Relaxed structures: V9Se8

In V9Se8, one Se atom in 16 (site 2 of 8) was replaced by S, Cl or Bi. All runs used one cell of 34 atoms, in which the atoms and the lattice relaxed.

V9Se8 (P1), relaxed in r2SCAN:
34
Lattice="4.8499 -1.7165 -6.4582 1.7086 -4.9808 6.3773 -6.8347 -6.8161 0.2481" pbc="T T T"
Se 2.474 -4.764 -4.847
Se -3.21 -8.237 -4.064
V 0.106 -5.371 -4.068
V 4.553 -3.76 -4.13
V -1.02 -7.669 -2.92
Se -0.09 -9.94 -2.659
Se 0.048 -3.183 -2.743
Se 1.111 -6.633 -2.116
V 5.591 -5.253 -1.935
V -1.106 -5.312 -1.77
Se 3.505 -3.834 -1.799
Se 4.277 -7.293 -1.085
Se -2.42 -7.353 -0.921
V 1.171 -4.472 -0.864
V 1.033 -11.229 -0.78
V -1.211 -2.794 -0.531
V -1.349 -9.551 -0.447
V -0.045 -0.147 -0.028
V -0.183 -6.904 0.055
V 4.187 -5.161 0.21
Se 1.108 -2.279 0.269
Se 0.97 -9.036 0.353
V -2.51 -5.221 0.375
Se 1.944 -5.857 1.076
Se -4.752 -5.916 1.241
V -0.238 -4.408 1.249
V -0.376 -11.165 1.332
Se -2.514 -9.805 1.695
Se -1.363 -6.461 2.23
V 1.953 -3.595 2.226
V -0.435 -8.8 2.412
V 0.827 -5.893 3.374
Se -3.877 -11.674 4.426
Se -1.483 -8.874 4.743

V9Se8 (P1), relaxed in HSE12s:
34
Lattice="4.8398 -1.9028 -6.5935 1.7599 -4.8127 6.3638 -6.747 -6.6991 0.0807" pbc="T T T"
Se 0.081 -7.619 -5.47
Se 2.52 -4.972 -5.034
Se -3.048 -8.319 -4.389
V 4.643 -4.044 -4.357
V 0.044 -5.309 -4.04
V -0.977 -7.458 -3.07
Se -0.072 -9.831 -2.922
Se 0.001 -3.124 -2.848
Se 1.19 -6.654 -2.233
V 5.67 -5.313 -1.983
Se 3.59 -3.905 -1.935
V -1.003 -5.305 -1.828
Se 4.282 -7.316 -1.214
Se -2.391 -7.308 -1.059
V 1.175 -4.454 -1.117
V -1.234 -9.403 -0.636
V -1.16 -2.695 -0.562
V -0.13 -6.964 -0.15
V -0.057 -0.256 -0.075
Se 1.128 -9.037 0.102
V 4.248 -5.201 0.085
V -2.425 -5.192 0.24
Se 1.202 -2.33 0.176
V -0.32 -11.093 0.908
Se 1.915 -5.724 0.968
V -0.247 -4.385 0.982
Se -2.393 -9.777 1.485
Se -1.214 -6.425 2.05
V -0.27 -8.849 2.162
V 1.877 -3.415 2.398
V 0.856 -5.564 3.368
Se -3.724 -11.458 4.286
Se -1.323 -8.71 4.584
V -3.738 -9.259 5.402

V9Se8 (P1), relaxed in HSE06:
34
Lattice="4.8407 -1.8551 -6.5522 1.732 -4.8595 6.3511 -6.7364 -6.7171 0.1433" pbc="T T T"
Se 0.108 -7.612 -5.38
Se 2.525 -4.916 -4.968
Se -3.06 -8.292 -4.28
V 4.631 -3.943 -4.292
V 0.03 -5.312 -4.029
V -0.958 -7.534 -3.002
Se -0.037 -9.838 -2.841
Se 0.045 -3.122 -2.812
Se 1.184 -6.651 -2.197
V 5.634 -5.291 -1.972
Se 3.559 -3.885 -1.909
V -1.021 -5.292 -1.799
Se 4.27 -7.313 -1.188
V 1.173 -4.46 -1.058
Se -2.385 -7.314 -1.016
V -1.263 -9.434 -0.579
V -1.181 -2.718 -0.55
V -0.129 -6.94 -0.087
V -0.047 -0.224 -0.058
V 4.241 -5.197 0.111
Se 1.09 -9.029 0.159
Se 1.172 -2.314 0.187
V -2.413 -5.198 0.283
V -0.325 -11.121 1.013
Se 1.922 -5.756 1
V -0.243 -4.405 1.042
Se -2.398 -9.777 1.555
Se -1.246 -6.436 2.1
V -0.291 -8.804 2.231
V 1.844 -3.456 2.351
V 0.856 -5.678 3.378
Se -3.738 -11.511 4.326
Se -1.363 -8.746 4.615
V -3.75 -9.321 5.465

S substituting for Se (site 2 of 8) in V9Se8 (P1), 1 in 16, relaxed in r2SCAN:
34
Lattice="4.8451 -1.6836 -6.4466 1.68 -4.9522 6.3634 -6.8622 -6.8152 0.256" pbc="T T T"
Se 2.441 -4.697 -4.859
V 0.076 -5.339 -4.127
V 4.535 -3.729 -4.114
Se -3.248 -8.209 -4.043
V -1.048 -7.642 -2.92
Se 0.045 -3.175 -2.749
Se -0.114 -9.906 -2.642
Se 1.081 -6.603 -2.115
V 5.568 -5.189 -1.922
V -1.123 -5.285 -1.76
Se 3.481 -3.784 -1.794
Se 4.244 -7.221 -1.094
Se -2.438 -7.312 -0.916
V 1.162 -4.454 -0.843
V 1.009 -11.119 -0.7
V -1.212 -2.782 -0.54
V -1.385 -9.511 -0.439
V -0.043 -0.13 -0.031
V -0.184 -6.972 0.062
V 4.145 -5.111 0.211
Se 1.1 -2.26 0.266
S 0.787 -9.058 0.405
V -2.552 -5.194 0.38
Se 1.92 -5.875 1.068
V -0.258 -4.386 1.228
Se -4.764 -5.936 1.255
V -0.429 -11.116 1.359
Se -2.572 -9.762 1.698
Se -1.369 -6.426 2.209
V 1.934 -3.602 2.192
V -0.48 -8.768 2.395
V 0.83 -5.826 3.377
Se -3.908 -11.596 4.433
Se -1.527 -8.806 4.741

S substituting for Se (site 2 of 8) in V9Se8 (P1), 1 in 16, relaxed in PBEsol:
34
Lattice="4.8303 -1.62 -6.3078 1.6409 -4.9215 6.2418 -6.804 -6.7183 0.3204" pbc="T T T"
Se 2.458 -4.55 -4.741
V 0.183 -5.259 -4.04
V 4.524 -3.566 -3.969
Se -3.296 -8.028 -3.843
V -1.069 -7.585 -2.871
Se 0.119 -3.149 -2.681
Se -0.048 -9.78 -2.537
Se 1.068 -6.53 -2.032
V 5.512 -5.119 -1.933
Se 3.438 -3.714 -1.751
V -1.122 -5.21 -1.737
Se 4.214 -7.1 -1.048
Se -2.417 -7.188 -0.851
V 1.195 -4.4 -0.787
V 1.028 -10.975 -0.619
V -1.197 -2.735 -0.561
V -1.36 -9.362 -0.415
V -0.047 -0.112 0.049
V -0.191 -6.842 0.185
V 4.061 -5.012 0.232
Se 1.093 -2.228 0.294
V -2.573 -5.098 0.424
S 0.783 -8.935 0.488
Se 1.923 -5.842 1.069
Se -4.709 -5.9 1.274
V -0.241 -4.325 1.292
V -0.417 -10.954 1.449
Se -2.539 -9.575 1.715
V 2.007 -3.582 2.106
Se -1.464 -6.313 2.256
V -0.468 -8.575 2.46
V 0.756 -5.863 3.258
Se -3.912 -11.502 4.415
Se -1.562 -8.709 4.688

S substituting for Se (site 2 of 8) in V9Se8 (P1), 1 in 16, relaxed in HSE06:
34
Lattice="4.8072 -1.7435 -6.4827 1.6838 -4.862 6.3423 -6.8043 -6.7592 0.1826" pbc="T T T"
Se 2.434 -4.761 -4.92
V -0.033 -5.316 -4.176
V 4.544 -3.838 -4.205
Se -3.184 -8.228 -4.147
V -1.023 -7.531 -2.962
Se 0.027 -3.145 -2.796
Se -0.111 -9.844 -2.739
Se 1.093 -6.564 -2.165
V 5.568 -5.152 -1.855
V -1.088 -5.256 -1.75
Se 3.488 -3.77 -1.843
Se 4.197 -7.184 -1.159
Se -2.435 -7.277 -0.977
V 1.163 -4.422 -0.926
V 1.051 -11.041 -0.811
V -1.372 -9.426 -0.504
V -1.185 -2.723 -0.542
V -0.173 -6.971 -0.045
V -0.06 -0.176 -0.036
V 4.138 -5.109 0.16
Se 1.132 -2.262 0.209
S 0.807 -9.011 0.252
V -2.508 -5.172 0.307
Se 1.879 -5.832 1.029
V -0.284 -4.374 1.075
V -0.432 -11.063 1.175
Se -4.744 -5.884 1.217
Se -2.536 -9.732 1.622
Se -1.306 -6.396 2.116
V -0.423 -8.771 2.266
V 1.81 -3.546 2.25
V 0.857 -5.622 3.369
Se -3.839 -11.454 4.379
Se -1.457 -8.679 4.66

Cl substituting for Se (site 2 of 8) in V9Se8 (P1), 1 in 16, relaxed in r2SCAN:
34
Lattice="4.8393 -1.6866 -6.4357 1.6654 -5.0106 6.3559 -6.8463 -6.8827 0.276" pbc="T T T"
Se 2.423 -4.761 -4.837
V 0.017 -5.356 -4.118
V 4.503 -3.767 -4.103
Se -3.256 -8.334 -4
V -1.027 -7.723 -2.857
Se 0.036 -3.197 -2.729
Se -0.129 -10.002 -2.614
Se 1.09 -6.604 -2.155
V 5.543 -5.253 -1.914
Se 3.495 -3.803 -1.76
V -1.137 -5.344 -1.741
Se 4.229 -7.293 -1.071
Se -2.451 -7.409 -0.9
V 1.163 -4.47 -0.815
V 0.94 -11.233 -0.671
V -1.227 -2.802 -0.518
V -1.315 -9.623 -0.372
V -0.214 -6.881 -0.011
V -0.042 -0.158 -0.014
V 4.119 -5.179 0.23
Cl 0.989 -8.976 0.294
Se 1.089 -2.281 0.278
V -2.551 -5.268 0.382
Se 1.91 -5.9 1.089
V -0.276 -4.434 1.248
Se -4.777 -5.99 1.28
V -0.479 -11.305 1.421
Se -2.56 -9.888 1.712
Se -1.35 -6.512 2.214
V 1.919 -3.643 2.193
V -0.432 -8.929 2.332
V 0.815 -5.89 3.392
Se -3.906 -11.705 4.462
Se -1.536 -8.917 4.735

Cl substituting for Se (site 2 of 8) in V9Se8 (P1), 1 in 16, relaxed in PBEsol:
34
Lattice="4.819 -1.6238 -6.302 1.6309 -4.96 6.239 -6.7917 -6.7705 0.3275" pbc="T T T"
Se 2.433 -4.603 -4.72
V 0.136 -5.292 -4.027
V 4.495 -3.604 -3.981
Se -3.308 -8.124 -3.818
V -1.068 -7.644 -2.847
Se 0.087 -3.168 -2.667
Se -0.081 -9.848 -2.518
Se 1.073 -6.531 -2.062
V 5.497 -5.156 -1.91
V -1.131 -5.252 -1.716
Se 3.454 -3.716 -1.73
Se 4.204 -7.144 -1.044
Se -2.417 -7.259 -0.838
V 1.189 -4.41 -0.777
V 0.99 -11.062 -0.61
V -1.201 -2.742 -0.528
V -1.32 -9.444 -0.347
V -0.046 -0.133 0.069
V -0.204 -6.808 0.158
V 4.051 -5.059 0.241
Se 1.097 -2.241 0.295
Cl 0.927 -8.868 0.393
V -2.577 -5.145 0.416
Se 1.917 -5.848 1.081
Se -4.713 -5.939 1.283
V -0.261 -4.366 1.295
V -0.455 -11.088 1.484
Se -2.541 -9.678 1.736
V 1.979 -3.61 2.12
Se -1.467 -6.385 2.253
V -0.456 -8.693 2.381
V 0.737 -5.913 3.244
Se -3.907 -11.58 4.432
Se -1.551 -8.771 4.673

Cl substituting for Se (site 2 of 8) in V9Se8 (P1), 1 in 16, relaxed in HSE06:
34
Lattice="4.8004 -1.7241 -6.3974 1.6792 -4.9634 6.2971 -6.7635 -6.8165 0.2379" pbc="T T T"
Se 2.43 -4.776 -4.818
V -0.023 -5.289 -4.081
V 4.499 -3.783 -4.127
Se -3.206 -8.307 -4.006
V -0.994 -7.695 -2.842
Se 0.041 -3.155 -2.736
Se -0.089 -9.94 -2.644
Se 1.106 -6.598 -2.164
V 5.538 -5.243 -1.853
Se 3.502 -3.788 -1.773
V -1.079 -5.32 -1.71
Se 4.2 -7.276 -1.072
Se -2.423 -7.373 -0.919
V 1.171 -4.457 -0.864
V 0.955 -11.175 -0.724
V -1.196 -2.736 -0.51
V -1.265 -9.512 -0.402
V -0.191 -6.901 -0.056
V -0.049 -0.212 0.007
Cl 1.069 -8.944 0.214
V 4.106 -5.171 0.205
Se 1.124 -2.287 0.244
V -2.509 -5.237 0.354
Se 1.89 -5.878 1.062
V -0.276 -4.41 1.138
V -0.445 -11.258 1.308
Se -4.736 -5.931 1.262
Se -2.489 -9.838 1.664
V -0.369 -8.876 2.233
Se -1.295 -6.46 2.16
V 1.864 -3.63 2.211
V 0.845 -5.798 3.387
Se -3.808 -11.613 4.411
Se -1.452 -8.841 4.654

Bi substituting for Se (site 2 of 8) in V9Se8 (P1), 1 in 16, relaxed in r2SCAN:
34
Lattice="4.8854 -1.7686 -6.5046 1.7719 -5.0205 6.4313 -6.8218 -6.7956 0.2372" pbc="T T T"
V 4.893 -1.868 -6.339
Se 2.553 -4.848 -4.848
Se -3.28 -8.267 -4.054
V 4.607 -3.764 -4.117
V 0.2 -5.399 -3.977
V -1.041 -7.766 -3.162
Se 0.057 -3.176 -2.787
Se -0.022 -9.965 -2.71
Se 1.084 -6.721 -2.09
V 5.658 -5.348 -1.997
V -1.093 -5.353 -1.883
Se 3.54 -3.947 -1.812
Se 4.499 -7.413 -1.079
Se -2.277 -7.402 -0.955
V 1.115 -4.507 -0.963
V -1.309 -9.645 -0.472
V -1.203 -2.893 -0.522
V -0.149 -6.724 0.213
V 4.323 -5.238 0.196
Bi 1.297 -8.967 0.27
V -2.365 -5.229 0.341
Se 1.11 -2.323 0.337
Se 2.023 -5.772 1.044
Se -4.707 -5.806 1.172
V -0.276 -11.224 1.378
V -0.182 -4.409 1.392
Se -2.422 -9.845 1.696
Se -1.449 -6.495 2.324
V 2.045 -3.586 2.36
V -0.364 -8.794 2.473
V 0.803 -6 3.198
Se -3.891 -11.803 4.475
Se -1.415 -8.992 4.753
V -3.834 -9.6 5.559

Bi substituting for Se (site 2 of 8) in V9Se8 (P1), 1 in 16, relaxed in PBEsol:
34
Lattice="4.8575 -1.7104 -6.3113 1.7274 -5.0048 6.2549 -6.7535 -6.7286 0.2948" pbc="T T T"
V 4.794 -1.858 -6.22
Se 2.569 -4.719 -4.716
Se -3.237 -8.122 -3.857
V 0.292 -5.378 -3.943
V 4.598 -3.647 -3.918
V -1.02 -7.71 -2.892
Se 0.135 -3.181 -2.69
Se 0.066 -9.898 -2.57
Se 1.114 -6.618 -2.016
V 5.591 -5.283 -1.927
V -1.088 -5.289 -1.782
Se 3.486 -3.865 -1.739
Se 4.322 -7.297 -1.017
Se -2.37 -7.292 -0.861
V 1.205 -4.46 -0.834
V -1.187 -2.78 -0.588
V -1.282 -9.48 -0.49
V -0.209 -6.717 0.195
V 4.174 -5.162 0.241
Bi 1.327 -8.843 0.28
Se 1.101 -2.294 0.324
V -2.489 -5.163 0.41
Se 1.974 -5.813 1.083
Se -4.691 -5.872 1.24
V -0.265 -11.104 1.411
V -0.186 -4.373 1.354
Se -2.378 -9.701 1.679
V 2.086 -3.6 2.189
Se -1.46 -6.4 2.304
V -0.349 -8.655 2.49
V 0.778 -5.995 3.239
Se -3.845 -11.702 4.397
Se -1.442 -8.907 4.667
V -3.72 -9.557 5.545
